Relaxed point defects in Cu2HgSnS4 (I-42m)

Each is one defect in a periodic cell, named by the atoms that it adds and removes. Nearby atoms may have rearranged, and its site needn't be the most stable one. Unless it was free, the lattice is the bulk crystal's, which may come from another functional.

One interstitial H atom (Cu12HHg6S24Sn6, charge +1), loosely relaxed in HSE06:
49
Lattice="2.7935 -8.3805 -5.4646 2.7935 8.3805 -5.4646 8.3805 -2.7935 5.4646" pbc="T T T"
Cu 5.595 -2.819 -8.205
H 6.231 1.866 -7.449
S 6.924 -4.27 -6.977
S 9.844 -1.37 -6.976
S 4.266 -1.35 -6.993
S 4.224 4.263 -6.936
S 7.147 1.134 -6.741
Sn 5.586 -5.6 -5.478
Hg 8.39 -2.843 -5.478
Sn 5.51 -0.123 -5.352
S 6.925 -6.912 -3.963
S 9.868 -4.253 -3.957
S 4.303 -4.185 -3.989
S 12.5 -1.33 -3.992
S 4.241 6.916 -3.966
S 6.958 -1.374 -3.926
S 4.254 1.343 -3.945
S 9.851 1.315 -3.948
S 6.882 4.265 -3.928
Cu 2.47 -5.155 -3.179
Cu 5.657 -8.452 -2.811
Cu 8.394 -5.581 -2.759
Cu 5.599 -2.771 -2.675
Cu 11.191 -2.805 -2.731
Cu 2.786 0.02 -2.727
Cu 8.39 -0.016 -2.728
Cu 5.585 2.762 -2.701
S 9.706 -7.052 -1.529
S 7.085 -4.115 -1.52
S 9.737 -1.468 -1.52
S 4.128 -1.441 -1.501
S 7.065 1.449 -1.511
S 1.448 1.468 -1.518
S 9.717 4.12 -1.514
Sn 8.359 -8.378 -0.036
Hg 11.119 -5.566 -0.045
Sn 2.8 -2.771 -0.006
Sn 8.403 -2.769 0.007
Hg 5.607 0.01 -0.004
Hg 11.132 -0.02 0.012
Sn 8.392 2.787 -0.004
Hg 5.749 -5.37 0.171
S 9.723 -4.117 1.511
S 7.051 -1.459 1.505
S 9.718 1.46 1.512
Cu 8.383 -5.585 2.73
Cu 5.601 -2.801 2.721
Cu 8.378 0.01 2.726
Hg 8.394 -2.808 5.424

One interstitial H atom (Cu12HHg6S24Sn6, atomic moments summing to 0.7 μB), relaxed in HSE06:
49
Lattice="2.7935 -8.3805 -5.4646 2.7935 8.3805 -5.4646 8.3805 -2.7935 5.4646" pbc="T T T"
Cu 5.594 -2.839 -8.21
H 6.236 1.837 -7.461
S 6.938 -4.261 -6.979
S 4.27 -1.353 -7.006
S 9.852 -1.369 -6.987
S 4.231 4.274 -6.94
S 7.164 1.15 -6.747
Sn 5.59 -5.59 -5.477
Hg 8.401 -2.824 -5.471
Sn 5.509 -0.109 -5.351
S 6.916 -6.926 -3.958
S 9.855 -4.255 -3.958
S 4.287 -4.19 -3.979
S 12.496 -1.345 -3.984
S 4.219 6.916 -3.96
S 6.953 -1.392 -3.922
S 4.228 1.344 -3.927
S 9.831 1.307 -3.943
S 6.877 4.245 -3.923
Cu 2.442 -5.153 -3.196
Cu 5.641 -8.462 -2.809
Cu 8.391 -5.594 -2.766
Cu 5.586 -2.777 -2.667
Cu 11.184 -2.814 -2.728
Cu 2.772 0.008 -2.722
Cu 8.382 -0.032 -2.727
Cu 5.58 2.751 -2.701
Cu 11.168 2.785 -2.743
S 9.712 -7.044 -1.534
S 7.098 -4.107 -1.533
S 9.754 -1.456 -1.52
S 4.139 -1.426 -1.508
S 1.446 1.474 -1.521
S 7.074 1.452 -1.515
S 9.729 4.127 -1.521
Sn 8.362 -8.373 -0.034
Hg 11.137 -5.554 -0.049
Sn 2.81 -2.758 0.004
Sn 8.414 -2.758 0.007
Hg 0.019 0.001 -0.029
Hg 5.615 0.028 0.003
Hg 11.16 -0.003 0.017
Sn 8.402 2.797 -0.003
Hg 5.787 -5.339 0.186
S 9.718 -4.132 1.512
S 7.036 -1.46 1.505
S 9.712 1.446 1.512
Cu 5.597 -2.814 2.715
Cu 8.368 0.002 2.722

One interstitial H atom (Cu12HHg6S24Sn6, charge -1), relaxed in HSE06:
49
Lattice="2.7935 -8.3805 -5.4646 2.7935 8.3805 -5.4646 8.3805 -2.7935 5.4646" pbc="T T T"
Cu 5.64 -2.87 -8.241
Cu 8.38 0 -8.169
S 6.956 -4.306 -6.966
S 4.343 -1.384 -6.998
S 6.945 1.365 -6.954
S 4.256 4.253 -6.963
S 9.724 -1.341 -6.8
Sn 5.536 -5.573 -5.471
Sn 5.618 0.004 -5.482
Hg 2.807 -2.603 -5.375
Sn 11.184 0.019 -5.406
Hg 8.306 -2.874 -5.345
S 6.871 -6.938 -4.024
S 9.875 -4.339 -3.963
S 4.229 -4.238 -3.979
S 12.558 -1.358 -3.978
S 4.259 1.33 -3.996
S 6.952 4.226 -3.975
S 4.276 6.915 -3.97
S 6.884 -1.335 -3.921
S 9.831 1.362 -3.946
H 8.472 -8.504 -2.867
Cu 8.405 -5.699 -2.775
Cu 11.249 -2.905 -2.786
Cu 8.458 -0.084 -2.761
Cu 2.79 -0.004 -2.798
Cu 5.612 2.751 -2.779
Cu 2.794 -5.583 -2.733
Cu 5.612 -2.866 -2.702
Cu 8.259 5.551 -2.617
S 7.159 -4.169 -1.614
S 9.795 -1.576 -1.64
S 4.113 -1.504 -1.559
S 7.108 1.424 -1.578
S 1.459 1.469 -1.557
S 9.716 4.128 -1.524
S 9.752 -6.963 -1.36
Hg 5.548 0.031 -0.201
Hg 5.728 -5.49 -0.1
Hg 11.116 -0.116 -0.144
Sn 2.816 -2.814 0.002
Hg 0.035 -0.006 -0.045
Sn 8.412 2.749 -0.026
Sn 8.201 -2.57 0.072
S 9.682 -4.086 1.499
S 9.765 1.411 1.457
S 6.51 -0.95 1.927
Cu 8.405 -5.569 2.711
Cu 8.403 0.1 2.796
